Relaxed structures: F-43m CdS(100) on I-4 ZnIn2Se4(100)

4 cells of CdS(100) on 1 of ZnIn2Se4(100), with [010] along [010]; the film is strained by −1.5% and −2.7% in the plane and +3.2% along its normal. The learned potential PET-MAD placed the film on the substrate, for up to three pairs of terminations. DFT then relaxed up to 6 Å on each side of the interface, with the rest of the substrate held and the rest of the film rigid, and the same atoms of each slab alone.

The interface (32 Cd, 16 In, 32 S, 32 Se and 8 Zn atoms), relaxed in r2SCAN+rVV10:
120
Lattice="5.7044 0 0 0 11.5475 0 0 0 61.44" pbc="T T F"
Se 1.536 7.035 7.027
Se 4.326 10.201 6.978
In 0.022 8.534 8.342
Zn 2.514 6.176 8.936
In 3.219 11.057 9.026
Se 1.354 4.264 9.902
Se 4.468 1.53 10.023
Se 4.177 7.357 10.175
Se 1.326 9.952 10.273
In 2.836 2.9 11.543
In 5.69 5.774 11.546
Zn 0.011 0.024 11.559
Se 4.202 10.03 12.773
Se 1.624 7.292 12.894
Se 1.229 1.518 13.047
Se 4.354 4.256 13.168
In 2.852 0 14.397
Zn 2.852 5.774 14.397
In 0 8.661 14.397
Se 1.35 4.256 15.625
Se 4.476 1.518 15.747
Se 4.081 7.292 15.899
Se 1.502 10.03 16.02
Zn 0 0 17.249
In 2.852 2.887 17.249
In 0 5.774 17.249
Se 4.202 10.03 18.477
Se 1.624 7.292 18.599
Se 1.229 1.518 18.751
Se 4.354 4.256 18.872
In 2.852 0 20.101
Zn 2.852 5.774 20.101
In 0 8.661 20.101
Se 1.35 4.256 21.33
Se 4.476 1.518 21.451
Se 4.081 7.292 21.603
Se 1.502 10.03 21.724
Zn 0 0 22.953
In 2.852 2.887 22.953
In 0 5.774 22.953
Se 4.202 10.03 24.182
Se 1.624 7.292 24.303
Se 1.235 1.514 24.458
Se 4.358 4.251 24.574
Zn 2.875 5.78 25.794
In 0.005 8.68 25.814
In 2.85 11.528 25.808
Se 1.33 4.281 27.028
Se 4.485 1.517 27.141
Se 4.073 7.301 27.305
Se 1.499 10.043 27.441
In 2.796 2.821 28.576
In 0.087 5.899 28.639
Zn 5.644 11.516 28.703
Se 4.177 10.025 29.837
S 1.365 1.377 30.029
S 1.5 7.316 30.018
Se 4.254 4.335 30.148
Cd 5.671 8.716 31.482
Cd 2.911 11.444 31.543
Cd 0.06 2.774 31.694
Cd 2.689 5.923 31.684
S 4.231 1.402 33.111
S 1.406 4.318 33.138
S 4.287 7.256 33.091
S 1.404 10.098 33.078
Cd 2.847 2.868 34.628
Cd 5.652 5.789 34.612
Cd 2.823 8.666 34.597
Cd 5.699 11.515 34.606
S 1.404 1.436 36.115
S 4.256 4.322 36.115
S 1.404 7.209 36.115
S 4.256 10.096 36.115
Cd 5.682 2.879 37.628
Cd 2.83 5.766 37.628
Cd 5.682 8.653 37.628
Cd 2.83 11.54 37.628
S 4.256 1.436 39.141
S 1.404 4.322 39.141
S 4.256 7.209 39.141
S 1.404 10.096 39.141
Cd 2.83 2.879 40.654
Cd 5.682 5.766 40.654
Cd 2.83 8.653 40.654
Cd 5.682 11.54 40.654
S 1.404 1.436 42.167
S 4.256 4.322 42.167
S 1.404 7.209 42.167
S 4.256 10.096 42.167
Cd 5.682 2.879 43.681
Cd 2.83 5.766 43.681
Cd 5.682 8.653 43.681
Cd 2.83 11.54 43.681
S 4.256 1.436 45.194
S 1.404 4.322 45.194
S 4.256 7.209 45.194
S 1.404 10.096 45.194
Cd 2.83 2.879 46.707
Cd 5.682 5.766 46.707
Cd 2.83 8.653 46.707
Cd 5.682 11.54 46.707
S 1.404 1.436 48.22
S 4.256 4.322 48.22
S 1.404 7.209 48.22
S 4.256 10.096 48.22
Cd 2.815 0.007 49.732
Cd 5.686 2.863 49.722
Cd 2.815 5.78 49.732
Cd 5.686 8.637 49.722
S 4.281 1.415 51.249
S 1.417 4.296 51.236
S 4.281 7.189 51.249
S 1.417 10.07 51.236
Cd 3.173 3.149 52.702
Cd 5.409 5.412 52.711
Cd 3.173 8.923 52.702
Cd 5.409 11.186 52.711
S 4.136 4.428 54.464
S 4.136 10.201 54.464

The strained slab of F-43m CdS(100) alone (32 Cd and 32 S atoms), relaxed in r2SCAN+rVV10:
64
Lattice="5.7044 0 0 0 11.5475 0 0 0 38.4" pbc="T T F"
S 1.251 1.296 6.908
S 1.258 7.083 6.905
Cd 2.567 0.354 8.652
Cd 0.329 2.612 8.664
Cd 2.561 6.127 8.653
Cd 0.327 8.39 8.662
S 4.272 1.464 10.131
S 1.433 4.343 10.115
S 4.273 7.236 10.128
S 1.436 10.119 10.116
Cd 2.832 2.891 11.644
Cd 5.666 5.747 11.632
Cd 2.833 8.665 11.643
Cd 5.668 11.519 11.632
S 1.403 1.432 13.146
S 4.255 4.319 13.146
S 1.403 7.206 13.146
S 4.255 10.093 13.146
Cd 5.682 2.876 14.659
Cd 2.829 5.763 14.659
Cd 5.682 8.65 14.659
Cd 2.829 11.536 14.659
S 4.255 1.432 16.172
S 1.403 4.319 16.172
S 4.255 7.206 16.172
S 1.403 10.093 16.172
Cd 2.829 2.876 17.685
Cd 5.682 5.763 17.685
Cd 2.829 8.65 17.685
Cd 5.682 11.536 17.685
S 1.403 1.432 19.198
S 4.255 4.319 19.198
S 1.403 7.206 19.198
S 4.255 10.093 19.198
Cd 5.682 2.876 20.711
Cd 2.829 5.763 20.711
Cd 5.682 8.65 20.711
Cd 2.829 11.536 20.711
S 4.255 1.432 22.225
S 1.403 4.319 22.225
S 4.255 7.206 22.225
S 1.403 10.093 22.225
Cd 2.829 2.876 23.738
Cd 5.682 5.763 23.738
Cd 2.829 8.65 23.738
Cd 5.682 11.536 23.738
S 1.403 1.432 25.251
S 4.255 4.319 25.251
S 1.403 7.206 25.251
S 4.255 10.093 25.251
Cd 2.814 0.004 26.763
Cd 5.685 2.86 26.753
Cd 2.814 5.777 26.763
Cd 5.685 8.633 26.753
S 4.281 1.412 28.28
S 1.416 4.293 28.267
S 4.281 7.186 28.28
S 1.416 10.067 28.267
Cd 3.172 3.146 29.733
Cd 5.408 5.409 29.741
Cd 3.172 8.92 29.733
Cd 5.408 11.183 29.741
S 4.135 4.424 31.495
S 4.135 10.198 31.495

The interface (32 Cd, 16 In, 32 S, 32 Se and 8 Zn atoms), relaxed in r2SCAN+rVV10:
120
Lattice="5.7044 0 0 0 11.5475 0 0 0 60.48" pbc="T T F"
Se 4.326 10.201 6.627
Se 1.536 7.035 6.676
In 0.022 8.534 7.991
Zn 2.514 6.176 8.585
In 3.219 11.057 8.675
Se 1.354 4.264 9.551
Se 4.468 1.53 9.672
Se 4.177 7.357 9.823
Se 1.326 9.952 9.922
Zn 0.011 0.024 11.208
In 2.836 2.9 11.192
In 5.69 5.774 11.195
Se 4.202 10.03 12.422
Se 1.624 7.292 12.543
Se 1.229 1.518 12.695
Se 4.354 4.256 12.817
In 2.852 0 14.046
Zn 2.852 5.774 14.046
In 0 8.661 14.046
Se 1.35 4.256 15.274
Se 4.476 1.518 15.396
Se 4.081 7.292 15.548
Se 1.502 10.03 15.669
Zn 0 0 16.898
In 2.852 2.887 16.898
In 0 5.774 16.898
Se 4.202 10.03 18.126
Se 1.624 7.292 18.248
Se 1.229 1.518 18.4
Se 4.354 4.256 18.521
In 2.852 0 19.75
Zn 2.852 5.774 19.75
In 0 8.661 19.75
Se 1.35 4.256 20.979
Se 4.476 1.518 21.1
Se 4.081 7.292 21.252
Se 1.502 10.03 21.373
Zn 0 0 22.602
In 2.852 2.887 22.602
In 0 5.774 22.602
Se 4.202 10.03 23.831
Se 1.624 7.292 23.952
Se 1.23 1.503 24.101
Se 4.346 4.279 24.227
Zn 2.848 5.818 25.466
In 0.002 8.659 25.454
In 2.85 11.525 25.46
Se 1.5 4.179 26.706
Se 4.362 1.621 26.776
Se 4.105 7.306 27.004
Se 1.47 10.03 27.105
Zn 0.262 0.405 28.019
In 5.393 5.309 28.05
In 2.82 2.784 28.624
Se 1.464 1.087 29.892
Se 4.015 4.582 30.016
Cd 0.017 2.8 31.594
Cd 5.699 8.633 32.23
S 4.091 1.206 32.383
S 1.609 4.455 32.352
S 4.06 6.99 32.392
S 1.654 10.249 32.402
Cd 0.022 0.04 33.905
Cd 2.861 2.838 33.874
Cd 5.689 5.649 33.888
Cd 2.847 8.619 33.99
S 1.448 1.424 35.444
S 4.274 4.26 35.435
S 1.388 7.144 35.42
S 4.326 10.072 35.425
Cd 0.005 2.837 36.934
Cd 2.858 5.723 36.934
Cd 0.005 8.61 36.934
Cd 2.858 11.497 36.934
S 4.284 1.393 38.447
S 1.432 4.28 38.447
S 4.284 7.167 38.447
S 1.432 10.054 38.447
Cd 2.858 2.837 39.96
Cd 0.005 5.723 39.96
Cd 2.858 8.61 39.96
Cd 0.005 11.497 39.96
S 1.432 1.393 41.473
S 4.284 4.28 41.473
S 1.432 7.167 41.473
S 4.284 10.054 41.473
Cd 0.005 2.837 42.986
Cd 2.858 5.723 42.986
Cd 0.005 8.61 42.986
Cd 2.858 11.497 42.986
S 4.284 1.393 44.5
S 1.432 4.28 44.5
S 4.284 7.167 44.5
S 1.432 10.054 44.5
Cd 2.858 2.837 46.013
Cd 0.005 5.723 46.013
Cd 2.858 8.61 46.013
Cd 0.005 11.497 46.013
S 1.432 1.393 47.526
S 4.284 4.28 47.526
S 1.432 7.167 47.526
S 4.284 10.054 47.526
Cd 0.005 2.837 49.039
Cd 2.858 5.723 49.039
Cd 0.005 8.61 49.039
Cd 2.858 11.497 49.039
S 4.275 1.386 50.536
S 1.445 4.284 50.537
S 4.275 7.16 50.536
S 1.445 10.058 50.537
Cd 2.854 2.828 52.072
Cd 0.004 5.72 52.057
Cd 2.854 8.602 52.072
Cd 0.004 11.493 52.057
S 1.227 1.583 53.604
S 4.498 4.068 53.597
S 1.227 7.357 53.604
S 4.498 9.841 53.597
Cd 2.864 5.713 53.839
Cd 2.864 11.487 53.839

The strained slab of F-43m CdS(100) alone (32 Cd and 32 S atoms), relaxed in r2SCAN+rVV10:
64
Lattice="5.7044 0 0 0 11.5475 0 0 0 35.84" pbc="T T F"
Cd 5.698 2.84 7.069
Cd 5.696 8.613 7.067
S 4.063 1.194 7.303
S 1.629 4.484 7.31
S 4.06 6.967 7.304
S 1.627 10.256 7.309
Cd 5.69 5.723 8.836
Cd 5.691 11.497 8.835
Cd 2.839 2.832 8.851
Cd 2.84 8.608 8.851
S 1.406 1.393 10.37
S 4.28 4.268 10.37
S 1.405 7.167 10.371
S 4.282 10.042 10.37
Cd 5.693 2.829 11.868
Cd 2.841 5.715 11.868
Cd 5.693 8.602 11.868
Cd 2.841 11.489 11.868
S 4.267 1.385 13.381
S 1.415 4.272 13.381
S 4.267 7.159 13.381
S 1.415 10.046 13.381
Cd 2.841 2.829 14.894
Cd 5.693 5.715 14.894
Cd 2.841 8.602 14.894
Cd 5.693 11.489 14.894
S 1.415 1.385 16.407
S 4.267 4.272 16.407
S 1.415 7.159 16.407
S 4.267 10.046 16.407
Cd 5.693 2.829 17.92
Cd 2.841 5.715 17.92
Cd 5.693 8.602 17.92
Cd 2.841 11.489 17.92
S 4.267 1.385 19.433
S 1.415 4.272 19.433
S 4.267 7.159 19.433
S 1.415 10.046 19.433
Cd 2.841 2.829 20.946
Cd 5.693 5.715 20.946
Cd 2.841 8.602 20.946
Cd 5.693 11.489 20.946
S 1.415 1.385 22.459
S 4.267 4.272 22.459
S 1.415 7.159 22.459
S 4.267 10.046 22.459
Cd 5.693 2.829 23.973
Cd 2.841 5.715 23.973
Cd 5.693 8.602 23.973
Cd 2.841 11.489 23.973
S 4.258 1.378 25.47
S 1.428 4.276 25.47
S 4.258 7.152 25.47
S 1.428 10.05 25.47
Cd 2.838 2.82 27.005
Cd 5.691 5.712 26.99
Cd 2.838 8.594 27.005
Cd 5.691 11.485 26.99
S 1.21 1.575 28.537
S 4.481 4.06 28.53
S 1.21 7.349 28.537
S 4.481 9.833 28.53
Cd 2.847 5.705 28.773
Cd 2.847 11.479 28.773
